Relaxed surfaces of InSnS2 (P4/mmm)

Miller indices refer to the conventional cell with roughly a = 4.0 Å, c = 5.7 Å. A slab's termination, or an adsorbate's site, needn't be the most stable one. Unless it was free, the lattice is the bulk crystal's, which may come from another functional.

A (001) slab (6 In, 12 S and 6 Sn atoms), relaxed in r2SCAN+rVV10 with the first 12 atoms held:
24
Lattice="4.031 0 0 0 8.0619 0 0 0 31.4475" pbc="T T F"
S 0 0 12.872
Sn 2.015 2.015 12.872
S 0 4.031 12.872
Sn 2.015 6.046 12.872
In 0 0 15.724
S 2.015 2.015 15.724
In 0 4.031 15.724
S 2.015 6.046 15.724
S 0 0 18.575
Sn 2.015 2.015 18.575
S 0 4.031 18.575
Sn 2.015 6.046 18.575
Sn 2.015 6.212 7.494
S 0 7.888 7.579
In 0 3.922 9.677
In 0 0.069 10.131
S 2.015 6.276 10.115
S 2.015 1.828 10.157
S 2.015 2.245 21.333
In 0 4.1 21.316
S 2.015 5.859 21.291
In 0 7.953 21.77
S 0 3.857 23.869
Sn 2.015 2.181 23.953

A (001) slab (3 In, 6 S and 3 Sn atoms), relaxed in r2SCAN+rVV10 with the first 4 atoms held:
12
Lattice="4.031 0 0 0 4.031 0 0 0 28.5962" pbc="T T F"
S 0 0 12.872
Sn 2.015 2.015 12.872
In 0 0 15.724
S 2.015 2.015 15.724
Sn 2.015 2.015 7.193
S 0 0 7.397
S 2.015 2.015 9.914
In 0 0 10.014
S 0 0 18.639
Sn 2.015 2.015 18.71
In 0 0 21.389
S 2.015 2.015 21.454

A (102) slab (14 In, 28 S and 14 Sn atoms), relaxed in r2SCAN+rVV10 with the first 28 atoms held:
56
Lattice="8.0619 0 0 0 9.8749 0 0 0 30.6344" pbc="T T F"
In 0 3.293 11.826
In 4.031 3.293 11.826
S 0 8.23 11.826
S 4.031 8.23 11.826
S 2.015 1.648 12.989
S 6.046 1.648 12.989
Sn 2.015 6.585 12.989
Sn 6.046 6.585 12.989
In 0 0.002 14.153
In 4.031 0.002 14.153
S 0 4.94 14.153
S 4.031 4.94 14.153
Sn 2.015 3.294 15.317
Sn 6.046 3.294 15.317
S 2.015 8.232 15.317
S 6.046 8.232 15.317
S 0 1.649 16.481
S 4.031 1.649 16.481
In 0 6.586 16.481
In 4.031 6.586 16.481
Sn 2.015 0.003 17.645
Sn 6.046 0.003 17.645
S 2.015 4.941 17.645
S 6.046 4.941 17.645
In 0 3.295 18.809
In 4.031 3.295 18.809
S 0 8.233 18.809
S 4.031 8.233 18.809
In 0 0.171 7.085
S 0 5.284 7.781
Sn 1.92 3.646 8.434
Sn 6.142 3.646 8.434
S 1.947 8.426 8.375
S 6.114 8.426 8.375
In 4.031 6.628 8.736
In 0 7.167 9.415
S 0 1.995 9.452
S 4.031 1.719 9.735
Sn 2.14 0.051 10.605
Sn 5.922 0.051 10.605
S 2.016 4.741 10.814
S 6.046 4.741 10.814
S 2.015 1.847 19.82
S 6.047 1.847 19.82
Sn 1.891 6.537 20.029
Sn 6.171 6.537 20.029
S 0 4.869 20.9
S 4.031 4.593 21.182
In 4.031 9.296 21.219
In 0 9.835 21.899
Sn 2.111 2.942 22.201
Sn 5.951 2.942 22.201
S 2.083 8.037 22.259
S 5.978 8.037 22.259
S 4.031 1.304 22.854
In 4.031 6.417 23.549

A (101) slab (10 In, 20 S and 10 Sn atoms), relaxed in r2SCAN+rVV10 with the first 20 atoms held:
40
Lattice="6.9833 0 0 0 8.0619 0 0 0 30.7981" pbc="T T F"
S 0.002 0 12.107
S 3.493 2.015 12.107
S 0.002 4.031 12.107
S 3.493 6.046 12.107
In 2.33 0 13.753
Sn 5.821 2.015 13.753
In 2.33 4.031 13.753
Sn 5.821 6.046 13.753
S 4.658 0 15.399
S 1.166 2.015 15.399
S 4.658 4.031 15.399
S 1.166 6.046 15.399
In 0.003 0 17.045
Sn 3.495 2.015 17.045
In 0.003 4.031 17.045
Sn 3.495 6.046 17.045
S 2.331 0 18.691
S 5.823 2.015 18.691
S 2.331 4.031 18.691
S 5.823 6.046 18.691
In 6.912 0.116 7.286
Sn 3.526 6.047 7.46
S 2.579 4.146 8.905
S 2.419 7.967 8.875
S 5.614 6.158 9.011
S 5.717 1.921 9.113
Sn 1.272 5.997 10.419
Sn 1.028 2.003 10.473
In 4.648 3.987 10.505
In 4.618 0.046 10.557
In 4.698 4.077 20.241
Sn 1.304 6.034 20.325
In 4.668 8.018 20.293
Sn 1.061 1.966 20.379
S 3.599 5.952 21.686
S 3.702 2.127 21.787
S 6.737 0.115 21.893
S 6.897 3.936 21.923
Sn 5.79 2.016 23.338
In 2.404 4.147 23.512

A (110) slab (6 In, 12 S and 6 Sn atoms), relaxed in r2SCAN+rVV10:
24
Lattice="5.7006 0 0 0 5.7025 0 0 0 28.5916" pbc="T T F"
Sn 2.85 2.851 7.044
In 0 0 7.308
S 0 2.851 7.31
S 2.85 0 7.352
S 2.85 2.851 9.689
Sn 0 2.851 9.918
In 2.85 0 9.982
S 0 0 10.09
S 2.85 0 12.849
In 0 0 12.906
Sn 2.85 2.851 12.869
S 0 2.851 13.087
S 2.85 2.851 15.504
S 0 0 15.743
In 2.85 0 15.686
Sn 0 2.851 15.722
S 2.85 0 18.501
In 0 0 18.61
Sn 2.85 2.851 18.674
S 0 2.851 18.903
S 0 0 21.239
In 2.85 0 21.284
S 2.85 2.851 21.281
Sn 0 2.851 21.548
